Relaxed structures from a DFT study of a Si dangling bond (backed by three Si) near the interface of SiO2 on Si(001) (model 3)

They can include metastable forms and reference structures, such as a clean host or a free molecule. Learned potentials proposed many of the starting structures, and made any amorphous part.

A reaction's end (H7O69Si133, charge +1), relaxed in r2SCAN:
209
Lattice="10.8886 0 0 0 10.8886 0 0.5359 0.1607 30.0152" pbc="T T T"
O 2.788 8.209 0.13
O 8.323 2.714 0.232
Si 4.408 4.116 0.612
Si 1.646 7.101 0.585
Si 7.757 7.28 0.622
Si 3.849 9.373 0.607
Si 1.276 1.32 0.705
Si 7.245 1.575 0.743
Si 9.213 9.165 0.728
Si 9.454 3.76 0.822
H 6.198 7.568 0.93
Si 2.803 5.4 1.822
Si 2.8 0.08 1.976
Si 5.676 2.776 2.039
Si 8.372 5.483 2.014
Si 0.114 8.209 1.978
Si 5.367 8.328 2.109
Si 8.299 10.862 2.078
Si 0.04 2.615 2.183
Si 4.24 1.391 3.325
Si 1.492 4.081 3.322
Si 4.157 6.711 3.311
Si 6.965 4.154 3.408
Si 9.743 6.795 3.397
Si 1.457 9.583 3.356
Si 6.895 9.559 3.416
Si 9.628 1.265 3.526
Si 2.862 2.734 4.697
Si 5.558 5.459 4.747
Si 8.296 8.146 4.715
Si 2.832 8.165 4.667
Si 5.534 0.03 4.759
Si 8.291 2.737 4.767
Si 0.179 5.425 4.752
Si 0.141 10.848 4.829
Si 1.506 1.375 6.099
Si 6.918 1.383 6.114
Si 4.207 4.083 6.094
Si 9.684 4.072 6.108
Si 1.517 6.807 6.094
Si 6.929 6.818 6.1
Si 4.182 9.515 6.076
Si 9.635 9.494 6.128
Si 8.3 5.434 7.441
Si 0.143 2.713 7.475
Si 5.563 2.735 7.466
Si 2.868 5.452 7.467
Si 11.017 8.141 7.457
Si 5.562 8.183 7.453
Si 2.841 10.884 7.45
Si 8.287 10.896 7.465
Si 4.199 1.367 8.799
Si 9.655 1.357 8.841
Si 1.506 4.077 8.821
Si 6.945 4.085 8.821
Si 4.224 6.816 8.839
Si 9.665 6.778 8.811
Si 1.476 9.521 8.813
Si 6.911 9.548 8.823
Si 8.286 8.149 10.133
Si 2.871 2.723 10.183
Si 8.291 2.727 10.203
Si 5.598 5.448 10.186
Si 11.025 5.419 10.171
Si 2.842 8.181 10.187
Si 5.545 10.927 10.169
Si 11.018 10.873 10.19
Si 1.516 1.351 11.532
Si 4.245 4.084 11.55
Si 1.5 6.769 11.528
Si 6.962 6.809 11.547
Si 9.623 9.491 11.504
Si 4.19 9.583 11.538
Si 6.876 1.395 11.556
Si 9.676 4.083 11.561
Si 10.958 8.082 12.84
Si 5.58 8.217 12.829
Si 8.212 10.839 12.818
Si 11.057 2.704 12.877
Si 2.907 5.448 12.903
Si 8.322 5.45 12.935
Si 5.564 2.771 12.998
Si 2.85 10.921 12.962
Si 9.593 1.308 14.08
Si 1.429 9.429 14.137
Si 1.563 4.053 14.242
Si 4.28 6.887 14.217
Si 9.664 6.789 14.345
Si 6.888 9.522 14.268
Si 4.204 1.408 14.393
Si 6.969 4.156 14.359
Si 10.884 10.748 15.396
Si 8.378 2.673 15.547
Si 2.814 8.172 15.53
Si 11.102 5.388 15.606
Si 5.765 5.758 15.664
Si 8.267 8.196 15.653
Si 5.582 10.901 15.688
Si 3.051 2.973 15.771
O 1.071 0.893 16.08
Si 10.112 3.642 16.798
Si 7.265 1.149 16.942
Si 4.219 4.629 16.883
Si 1.791 6.562 16.905
Si 3.997 9.632 16.897
Si 9.408 9.76 16.925
Si 0.826 2 17.24
O 2.341 2.6 17.259
Si 6.913 7.134 17.261
O 3.014 5.608 17.438
O 8.347 10.906 17.45
H 3.086 10.565 17.615
O 6.747 1.993 18.239
O 5.012 4.006 18.159
H 9.711 4.016 18.166
O 1.076 7.214 18.213
O 9.991 8.996 18.254
Si 5.375 8.537 18.389
O 11.194 1.184 18.537
Si 6.31 3.404 18.899
O 7.555 4.454 18.91
O 9.561 6.432 18.948
Si 10.617 7.672 18.966
Si 7.984 6.02 19.13
O 5.985 9.819 19.242
O 4.768 7.509 19.527
Si 10.919 1.211 20.127
O 5.848 3.124 20.406
O 9.33 1.149 20.49
O 11.039 8.104 20.467
O 0.669 2.583 20.66
O 7.713 6.328 20.716
Si 5.654 10.391 20.729
O 0.707 10.754 20.744
O 4.674 0.784 20.773
O 3.257 2.947 21.025
Si 4.557 7.657 21.133
Si 4.722 2.333 21.245
O 1.586 4.949 21.391
Si 10.945 9.422 21.403
O 7.044 10.864 21.378
O 3.03 7.252 21.478
O 4.917 9.189 21.541
Si 8.601 0.235 21.625
Si 1.776 3.329 21.559
O 9.367 9.699 21.672
O 5.508 6.666 21.978
Si 7.008 6.106 22.164
Si 2.326 6.056 22.307
O 6.998 4.548 22.632
O 5.217 2.514 22.783
O 0.813 9.155 22.798
O 8.749 0.972 23.05
O 1.502 2.815 23.065
O 3.474 5.23 23.101
O 1.347 6.67 23.432
O 7.706 6.965 23.352
Si 6.216 3.499 23.598
H 1.976 3.216 23.8
Si 0.674 8.04 23.953
O 10.024 7.733 24.247
Si 8.094 1.208 24.495
O 7.218 2.568 24.462
Si 3.93 5.117 24.633
O 5.356 4.373 24.662
Si 8.584 7.213 24.683
O 7.187 10.802 24.917
O 2.77 4.197 25.311
O 4.037 6.572 25.318
O 1.353 8.575 25.305
O 9.32 1.416 25.533
O 8.722 5.808 25.502
O 7.963 8.357 25.665
O 5.444 8.821 25.704
H 2.836 10.577 25.793
Si 6.889 9.547 25.902
O 0.759 2.696 26.132
Si 4.545 7.658 26.403
Si 2.16 9.431 26.407
Si 10.163 2.238 26.623
Si 2.035 3.567 26.596
O 9.362 3.608 26.979
Si 8.963 5.181 26.969
O 3.266 8.411 27.057
O 3.098 2.609 27.351
O 5.278 4.137 27.413
O 6.925 10.161 27.417
O 5.4 6.828 27.521
O 1.135 9.989 27.54
O 1.624 4.786 27.572
O 5.354 1.424 27.736
O 10.162 6.026 27.7
O 7.594 5.344 27.812
O 10.378 1.218 27.877
Si 4.557 2.804 28.005
Si 6.011 5.434 28.073
Si 6.156 0.22 28.472
Si 0.571 5.524 28.537
Si 11.059 10.794 28.545
H 7.991 7.183 29.214
O 9.951 9.766 29.162
O 1.353 6.734 29.281
O 5.125 10.175 29.32
O 7.218 0.927 29.462
O 4.426 3.101 29.598
O 10.922 4.45 29.616
H 2.34 2.432 29.741
O 5.768 5.364 29.691
O 0.974 0.35 29.879

A reaction's end (H7O69Si133, charge +1), relaxed in r2SCAN:
209
Lattice="10.8886 0 0 0 10.8886 0 0.5359 0.1607 30.0152" pbc="T T T"
O 0.096 0.002 0.078
O 2.815 8.163 0.108
O 8.324 2.696 0.199
Si 4.35 4.108 0.64
Si 1.674 7.07 0.582
Si 3.93 9.275 0.61
Si 1.222 1.152 0.741
Si 7.235 1.581 0.739
Si 9.681 9.621 0.74
Si 9.447 3.748 0.793
Si 7.266 7.16 0.791
H 8.355 8.247 0.957
Si 2.815 5.414 1.867
Si 5.649 2.757 2.025
Si 8.319 5.434 1.984
Si 0.161 8.173 1.994
Si 5.527 8.179 1.967
Si 2.825 10.855 1.97
Si 8.302 0.029 2.107
Si 0.07 2.621 2.144
Si 4.217 1.365 3.307
Si 1.497 4.079 3.324
Si 4.201 6.746 3.304
Si 9.691 6.785 3.349
Si 6.963 4.115 3.41
Si 1.484 9.535 3.399
Si 6.873 9.536 3.369
Si 9.659 1.295 3.535
Si 2.861 2.722 4.691
Si 0.155 5.433 4.72
Si 5.562 5.449 4.732
Si 2.867 8.133 4.692
Si 8.286 8.157 4.688
Si 5.549 10.909 4.728
Si 8.298 2.735 4.781
Si 0.15 10.839 4.825
Si 1.511 1.368 6.099
Si 6.919 1.369 6.105
Si 4.212 4.077 6.083
Si 9.685 4.084 6.106
Si 1.511 6.794 6.083
Si 6.935 6.813 6.084
Si 4.203 9.517 6.072
Si 9.633 9.485 6.115
Si 8.304 5.443 7.439
Si 11.02 8.137 7.447
Si 5.573 8.178 7.446
Si 2.855 10.882 7.445
Si 0.145 2.715 7.466
Si 5.571 2.732 7.456
Si 2.864 5.44 7.456
Si 8.288 10.885 7.457
Si 4.208 1.368 8.795
Si 9.656 1.356 8.829
Si 1.51 4.071 8.82
Si 6.949 4.087 8.813
Si 4.224 6.812 8.824
Si 9.671 6.782 8.809
Si 1.483 9.519 8.801
Si 6.919 9.541 8.822
Si 8.293 8.149 10.135
Si 2.879 2.722 10.181
Si 8.296 2.728 10.196
Si 5.6 5.449 10.178
Si 11.031 5.42 10.167
Si 2.848 8.18 10.179
Si 5.553 10.925 10.165
Si 11.024 10.874 10.178
Si 1.521 1.35 11.526
Si 4.251 4.087 11.546
Si 1.507 6.77 11.524
Si 6.965 6.809 11.542
Si 9.632 9.495 11.5
Si 4.195 9.583 11.531
Si 6.883 1.397 11.552
Si 9.681 4.084 11.555
Si 10.966 8.087 12.837
Si 5.586 8.22 12.825
Si 8.221 10.844 12.815
Si 11.065 2.707 12.872
Si 2.914 5.451 12.9
Si 8.328 5.451 12.931
Si 5.572 2.775 12.994
Si 2.856 10.922 12.957
Si 9.601 1.313 14.079
Si 1.436 9.433 14.137
Si 1.569 4.057 14.239
Si 4.286 6.891 14.215
Si 9.67 6.793 14.34
Si 6.895 9.527 14.263
Si 4.21 1.412 14.388
Si 6.975 4.161 14.358
Si 10.892 10.754 15.395
Si 8.387 2.678 15.545
Si 2.821 8.177 15.531
Si 11.11 5.394 15.604
Si 5.772 5.766 15.664
Si 8.275 8.201 15.651
Si 5.591 10.908 15.685
Si 3.058 2.978 15.768
O 1.076 0.894 16.09
Si 10.12 3.648 16.797
Si 7.273 1.156 16.942
Si 4.226 4.634 16.881
Si 1.798 6.568 16.906
Si 4.005 9.641 16.895
Si 9.415 9.765 16.922
Si 0.834 2.007 17.244
O 2.349 2.607 17.258
Si 6.92 7.145 17.262
O 3.02 5.612 17.439
O 8.354 10.912 17.45
H 3.094 10.576 17.612
O 6.759 2.001 18.241
O 5.021 4.011 18.157
H 9.72 4.025 18.165
O 1.085 7.218 18.217
O 10.001 9.005 18.253
Si 5.385 8.555 18.39
O 11.207 1.2 18.549
Si 6.321 3.415 18.896
O 7.565 4.466 18.908
O 9.569 6.444 18.959
Si 10.627 7.683 18.968
Si 7.991 6.032 19.13
O 5.992 9.84 19.244
O 4.778 7.532 19.534
Si 10.927 1.234 20.137
O 5.862 3.142 20.406
O 9.337 1.176 20.501
O 11.05 8.123 20.468
O 0.675 2.61 20.668
O 7.716 6.336 20.719
Si 5.655 10.42 20.727
O 4.671 0.811 20.768
O 0.707 10.776 20.763
O 3.266 2.989 21.016
Si 4.565 7.685 21.138
Si 4.725 2.361 21.24
O 1.58 4.976 21.43
Si 10.94 9.438 21.405
O 7.042 10.902 21.381
O 3.04 7.274 21.485
O 4.919 9.219 21.543
Si 8.603 0.254 21.624
Si 1.785 3.354 21.566
O 9.358 9.711 21.656
O 5.519 6.702 21.989
Si 7.014 6.128 22.168
Si 2.344 6.084 22.327
O 6.992 4.572 22.644
O 5.213 2.537 22.781
O 0.787 9.172 22.813
O 8.765 0.97 23.061
O 1.53 2.814 23.067
O 3.499 5.249 23.102
O 7.723 6.983 23.353
O 1.399 6.715 23.477
Si 6.215 3.513 23.601
H 2.006 3.216 23.8
Si 0.678 8.067 23.979
O 10.042 7.708 24.284
Si 8.082 1.207 24.492
O 7.224 2.577 24.452
Si 3.933 5.117 24.639
O 5.357 4.372 24.682
Si 8.582 7.224 24.697
O 7.16 10.807 24.893
O 2.76 4.195 25.291
O 4.03 6.565 25.339
O 1.323 8.655 25.334
O 8.681 5.821 25.526
O 9.29 1.4 25.563
O 7.971 8.387 25.662
O 5.444 8.806 25.712
H 2.876 10.606 25.822
Si 6.877 9.56 25.895
O 0.733 2.704 26.107
Si 4.548 7.648 26.42
Si 2.192 9.46 26.424
Si 10.145 2.257 26.615
Si 2.012 3.577 26.573
O 9.345 3.617 26.982
Si 8.937 5.193 26.99
O 3.266 8.412 27.062
O 3.058 2.607 27.331
O 6.907 10.204 27.393
O 5.241 4.126 27.453
O 1.598 4.802 27.535
O 5.387 6.817 27.544
O 1.212 10.048 27.607
O 10.142 6.036 27.71
O 5.308 1.442 27.817
O 7.573 5.327 27.842
O 10.4 1.238 27.886
Si 4.487 2.812 28.048
Si 5.99 5.419 28.102
Si 6.138 0.219 28.489
Si 0.559 5.527 28.53
Si 10.98 10.759 28.491
O 9.897 9.702 29.111
O 1.362 6.715 29.282
H 7.698 7.274 29.336
O 5.117 10.148 29.307
O 7.225 0.9 29.469
H 2.185 1.924 29.49
O 4.246 3.143 29.626
O 10.924 4.427 29.587
O 5.744 5.333 29.717

A reaction's end (H7O69Si133, charge +1), relaxed in r2SCAN:
209
Lattice="10.8886 0 0 0 10.8886 0 0.5359 0.1607 30.0152" pbc="T T T"
O 2.816 8.192 0.148
O 8.335 2.676 0.223
Si 4.402 4.116 0.61
Si 1.665 7.096 0.584
Si 7.328 7.677 0.575
Si 3.919 9.327 0.619
Si 1.317 1.274 0.695
Si 9.19 9.162 0.705
Si 7.248 1.548 0.756
Si 9.49 3.683 0.813
H 7.731 6.146 0.91
Si 2.817 5.405 1.831
Si 0.096 8.207 1.944
Si 2.834 0.032 1.969
Si 5.661 2.753 2.028
Si 5.538 8.239 1.982
Si 8.301 10.853 2.096
Si 0.088 2.574 2.185
Si 8.452 5.301 2.158
Si 4.223 1.384 3.33
Si 1.493 4.089 3.316
Si 4.211 6.735 3.267
Si 1.454 9.566 3.343
Si 9.71 6.842 3.385
Si 6.846 9.578 3.421
Si 9.64 1.254 3.525
Si 6.925 4.089 3.459
Si 2.85 8.147 4.634
Si 2.852 2.737 4.697
Si 0.152 5.425 4.73
Si 8.259 8.176 4.715
Si 5.527 0.045 4.774
Si 8.304 2.703 4.794
Si 5.541 5.465 4.75
Si 0.148 10.835 4.827
Si 1.501 1.373 6.098
Si 6.905 1.377 6.138
Si 4.195 4.086 6.096
Si 9.676 4.076 6.11
Si 1.51 6.814 6.066
Si 6.922 6.817 6.1
Si 4.169 9.514 6.066
Si 9.629 9.494 6.127
Si 8.293 5.439 7.444
Si 11.016 8.14 7.449
Si 5.549 8.184 7.447
Si 2.835 10.882 7.448
Si 0.138 2.713 7.474
Si 5.556 2.746 7.474
Si 2.847 5.454 7.457
Si 8.282 10.889 7.473
Si 4.194 1.367 8.798
Si 9.648 1.36 8.841
Si 1.498 4.077 8.821
Si 6.938 4.093 8.827
Si 4.209 6.818 8.831
Si 9.664 6.78 8.808
Si 1.469 9.523 8.81
Si 6.902 9.541 8.824
Si 8.282 8.147 10.132
Si 2.866 2.724 10.182
Si 8.285 2.73 10.205
Si 11.019 5.42 10.171
Si 5.587 5.455 10.185
Si 2.834 8.184 10.186
Si 5.54 10.927 10.169
Si 11.012 10.874 10.189
Si 1.51 1.352 11.531
Si 4.239 4.086 11.549
Si 1.495 6.77 11.528
Si 6.956 6.811 11.546
Si 9.617 9.493 11.503
Si 4.184 9.584 11.537
Si 6.871 1.396 11.556
Si 9.671 4.085 11.562
Si 10.954 8.085 12.84
Si 5.575 8.22 12.828
Si 8.208 10.841 12.818
Si 11.053 2.706 12.877
Si 2.902 5.45 12.903
Si 8.316 5.451 12.935
Si 5.56 2.773 12.998
Si 2.845 10.923 12.961
Si 9.589 1.309 14.081
Si 1.425 9.43 14.138
Si 1.559 4.055 14.242
Si 4.276 6.889 14.216
Si 9.66 6.79 14.344
Si 6.884 9.524 14.268
Si 4.2 1.41 14.392
Si 6.965 4.157 14.36
Si 10.881 10.75 15.396
Si 8.376 2.674 15.548
Si 2.812 8.174 15.531
Si 11.098 5.389 15.607
Si 5.762 5.76 15.664
Si 8.265 8.198 15.652
Si 5.579 10.903 15.688
Si 3.047 2.974 15.771
O 1.068 0.894 16.082
Si 10.11 3.642 16.8
Si 7.262 1.15 16.942
Si 4.216 4.63 16.882
Si 1.788 6.564 16.905
Si 3.997 9.633 16.899
Si 9.406 9.761 16.925
Si 0.824 2 17.243
O 2.339 2.601 17.259
Si 6.913 7.135 17.26
O 3.011 5.61 17.438
O 8.345 10.908 17.45
H 3.084 10.567 17.617
O 6.745 1.994 18.24
O 5.009 4.007 18.158
H 9.71 4.018 18.168
O 1.074 7.216 18.213
O 9.989 8.997 18.255
Si 5.379 8.54 18.389
O 11.195 1.183 18.541
Si 6.308 3.407 18.898
O 7.553 4.455 18.906
O 9.559 6.433 18.949
Si 10.615 7.674 18.967
Si 7.983 6.021 19.13
O 5.993 9.82 19.241
O 4.774 7.512 19.527
Si 10.92 1.211 20.131
O 5.848 3.13 20.406
O 9.33 1.153 20.495
O 11.036 8.105 20.468
O 0.671 2.583 20.662
O 7.713 6.323 20.718
Si 5.656 10.396 20.726
O 0.704 10.753 20.749
O 4.675 0.787 20.762
O 3.259 2.947 21.026
Si 4.561 7.663 21.133
Si 4.723 2.334 21.243
O 1.589 4.951 21.386
Si 10.939 9.421 21.406
O 7.043 10.874 21.382
O 3.034 7.256 21.473
O 4.918 9.195 21.539
Si 8.601 0.238 21.629
Si 1.778 3.332 21.559
O 9.361 9.699 21.672
O 5.512 6.676 21.982
Si 7.008 6.106 22.166
Si 2.333 6.058 22.301
O 6.989 4.549 22.636
O 5.221 2.506 22.78
O 0.8 9.151 22.804
O 8.755 0.971 23.056
O 1.502 2.823 23.067
O 3.483 5.231 23.093
O 1.357 6.669 23.429
O 7.713 6.96 23.354
Si 6.213 3.494 23.6
H 1.966 3.234 23.802
Si 0.677 8.032 23.957
O 10.033 7.706 24.263
Si 8.1 1.212 24.5
O 7.221 2.569 24.462
Si 3.93 5.122 24.628
O 5.344 4.356 24.666
Si 8.584 7.205 24.691
O 7.195 10.806 24.922
O 2.752 4.229 25.31
O 4.057 6.577 25.307
O 1.362 8.571 25.304
O 9.324 1.428 25.54
O 8.698 5.803 25.52
O 7.97 8.359 25.662
O 5.452 8.824 25.708
H 2.854 10.566 25.79
Si 6.897 9.548 25.903
O 0.768 2.701 26.139
Si 4.558 7.655 26.403
Si 2.172 9.424 26.405
Si 10.17 2.246 26.631
Si 2.05 3.566 26.597
O 9.367 3.614 26.996
Si 8.976 5.192 26.987
O 3.273 8.399 27.057
O 3.141 2.613 27.314
O 5.339 4.135 27.418
O 6.939 10.155 27.42
O 5.415 6.821 27.516
O 1.145 9.99 27.532
O 1.646 4.755 27.611
O 5.387 1.43 27.738
O 10.2 6.033 27.676
O 10.395 1.224 27.883
O 7.637 5.383 27.876
Si 4.589 2.81 27.993
Si 6.042 5.442 28.091
Si 6.16 0.208 28.474
Si 0.587 5.529 28.54
Si 11.067 10.789 28.54
O 9.949 9.765 29.142
H 7.525 7.617 29.165
O 1.382 6.731 29.273
O 5.111 10.171 29.301
O 7.224 0.887 29.482
O 4.422 3.111 29.584
O 10.899 4.482 29.628
H 2.352 2.39 29.72
O 5.775 5.366 29.704
O 0.977 0.321 29.885

A reaction's end (H7O69Si133, charge +1), relaxed in r2SCAN:
209
Lattice="10.8886 0 0 0 10.8886 0 0.5359 0.1607 30.0152" pbc="T T T"
O 2.837 8.167 0.201
O 8.328 2.694 0.255
Si 1.674 7.083 0.641
Si 1.295 1.256 0.71
Si 4.418 4.153 0.671
Si 9.198 9.148 0.736
Si 3.94 9.297 0.659
Si 7.242 1.567 0.797
Si 9.474 3.737 0.821
Si 7.537 7.393 1.095
Si 2.827 5.414 1.897
Si 2.84 0.027 1.987
Si 8.339 5.428 2.032
Si 0.112 8.221 1.977
Si 5.554 8.181 2.022
Si 5.679 2.781 2.082
Si 8.308 10.848 2.112
Si 0.076 2.602 2.182
Si 4.22 1.398 3.344
Si 1.487 4.087 3.346
Si 4.203 6.744 3.335
Si 9.696 6.84 3.392
Si 1.463 9.578 3.375
Si 9.645 1.269 3.533
Si 6.969 4.138 3.466
Si 6.871 9.571 3.452
Si 2.851 2.744 4.723
Si 2.844 8.164 4.679
Si 5.519 0.048 4.784
Si 8.304 2.721 4.798
Si 0.149 5.43 4.753
Si 5.56 5.467 4.78
Si 8.279 8.181 4.752
Si 0.149 10.854 4.845
Si 1.506 1.381 6.124
Si 6.917 1.382 6.142
Si 4.205 4.089 6.118
Si 9.677 4.081 6.129
Si 1.503 6.819 6.091
Si 6.931 6.826 6.13
Si 4.176 9.523 6.096
Si 9.643 9.507 6.155
Si 0.146 2.725 7.497
Si 5.567 2.744 7.49
Si 8.301 5.445 7.468
Si 2.853 5.458 7.477
Si 0.134 8.15 7.479
Si 5.559 8.195 7.474
Si 2.843 10.893 7.474
Si 8.287 10.9 7.492
Si 4.201 1.378 8.822
Si 1.503 4.09 8.845
Si 6.944 4.099 8.846
Si 9.668 6.79 8.832
Si 1.477 9.533 8.836
Si 6.908 9.557 8.847
Si 9.649 1.374 8.861
Si 4.211 6.83 8.851
Si 2.874 2.736 10.204
Si 8.29 2.742 10.229
Si 11.026 5.433 10.196
Si 5.59 5.462 10.201
Si 2.842 8.195 10.211
Si 8.287 8.16 10.153
Si 5.547 10.94 10.194
Si 11.018 10.888 10.208
Si 9.621 9.506 11.522
Si 1.515 1.366 11.551
Si 6.876 1.411 11.58
Si 4.245 4.101 11.572
Si 9.676 4.099 11.585
Si 1.501 6.784 11.551
Si 6.959 6.824 11.564
Si 4.191 9.597 11.56
Si 8.214 10.855 12.84
Si 11.061 2.721 12.899
Si 2.908 5.465 12.925
Si 10.959 8.1 12.861
Si 5.583 8.234 12.85
Si 5.567 2.789 13.021
Si 8.321 5.467 12.956
Si 2.851 10.938 12.983
Si 9.595 1.326 14.101
Si 4.283 6.904 14.239
Si 1.429 9.447 14.158
Si 1.565 4.072 14.265
Si 6.89 9.54 14.291
Si 4.205 1.427 14.414
Si 6.971 4.175 14.383
Si 9.664 6.808 14.366
Si 10.888 10.769 15.418
Si 8.383 2.692 15.568
Si 11.103 5.407 15.628
Si 2.817 8.192 15.55
Si 5.771 5.781 15.687
Si 8.272 8.217 15.676
Si 5.584 10.921 15.711
Si 3.056 2.993 15.792
O 1.075 0.914 16.102
Si 10.117 3.66 16.822
Si 4.224 4.65 16.906
Si 1.795 6.583 16.926
Si 3.999 9.652 16.919
Si 9.412 9.781 16.948
Si 7.269 1.171 16.965
Si 0.833 2.02 17.264
O 2.348 2.62 17.28
Si 6.919 7.159 17.286
O 3.017 5.628 17.459
O 8.35 10.928 17.472
H 3.086 10.586 17.636
O 5.02 4.03 18.181
H 9.714 4.035 18.189
O 1.083 7.238 18.233
O 6.757 2.021 18.261
O 9.998 9.02 18.277
Si 5.381 8.565 18.413
O 11.207 1.204 18.562
Si 6.321 3.433 18.922
O 7.564 4.485 18.933
O 9.57 6.457 18.972
Si 10.626 7.697 18.99
Si 7.992 6.05 19.157
O 5.988 9.852 19.259
O 4.784 7.538 19.555
Si 10.932 1.238 20.152
O 5.864 3.156 20.429
O 9.341 1.177 20.509
O 11.052 8.132 20.488
O 0.68 2.613 20.68
O 7.724 6.362 20.742
Si 5.66 10.427 20.746
O 4.683 0.821 20.792
O 0.717 10.782 20.773
O 3.269 2.985 21.035
Si 4.568 7.694 21.161
Si 4.731 2.37 21.266
O 1.597 4.979 21.419
Si 10.953 9.447 21.427
O 7.053 10.896 21.393
O 3.043 7.283 21.5
Si 8.611 0.26 21.641
Si 1.789 3.359 21.578
O 4.919 9.229 21.56
O 9.373 9.722 21.686
O 5.527 6.718 22.013
Si 7.024 6.148 22.194
Si 2.343 6.086 22.332
O 7.003 4.589 22.654
O 5.22 2.555 22.804
O 0.816 9.18 22.825
O 8.762 0.994 23.067
O 1.523 2.836 23.082
O 3.499 5.266 23.119
O 7.733 6.997 23.384
O 1.366 6.699 23.459
Si 6.224 3.537 23.617
H 1.999 3.231 23.819
Si 0.694 8.069 23.985
O 10.048 7.756 24.297
Si 8.115 1.246 24.512
O 7.234 2.604 24.468
O 5.371 4.403 24.694
Si 3.947 5.152 24.655
Si 8.598 7.257 24.724
O 7.201 10.851 24.949
O 2.784 4.233 25.322
O 4.057 6.606 25.341
O 1.39 8.609 25.325
O 9.351 1.488 25.529
O 8.714 5.864 25.564
O 7.979 8.415 25.686
O 5.458 8.85 25.753
Si 6.897 9.595 25.934
H 2.847 10.609 25.889
O 0.809 2.681 26.135
Si 4.565 7.675 26.444
Si 2.17 9.443 26.463
Si 10.204 2.277 26.636
Si 2.042 3.607 26.605
H 7.26 2.441 26.982
O 9.497 3.702 26.998
Si 9 5.248 27.028
O 3.278 8.416 27.103
O 3.098 2.68 27.391
O 6.93 10.221 27.442
O 5.333 4.122 27.484
O 5.425 6.823 27.543
H 7.637 2.321 27.605
O 1.59 4.829 27.552
O 1.113 9.969 27.585
O 10.173 6.123 27.762
O 10.379 1.227 27.881
O 5.232 1.388 27.858
O 7.641 5.38 27.903
Si 4.539 2.828 28.082
Si 6.046 5.443 28.128
Si 6.125 0.213 28.528
Si 0.577 5.559 28.564
Si 11.019 10.785 28.568
O 9.89 9.756 29.166
O 1.404 6.72 29.325
O 5.141 10.101 29.339
O 7.17 0.922 29.535
O 10.918 4.461 29.618
H 2.345 2.327 29.703
O 4.382 3.162 29.664
O 5.784 5.392 29.744
O 0.906 0.318 29.928
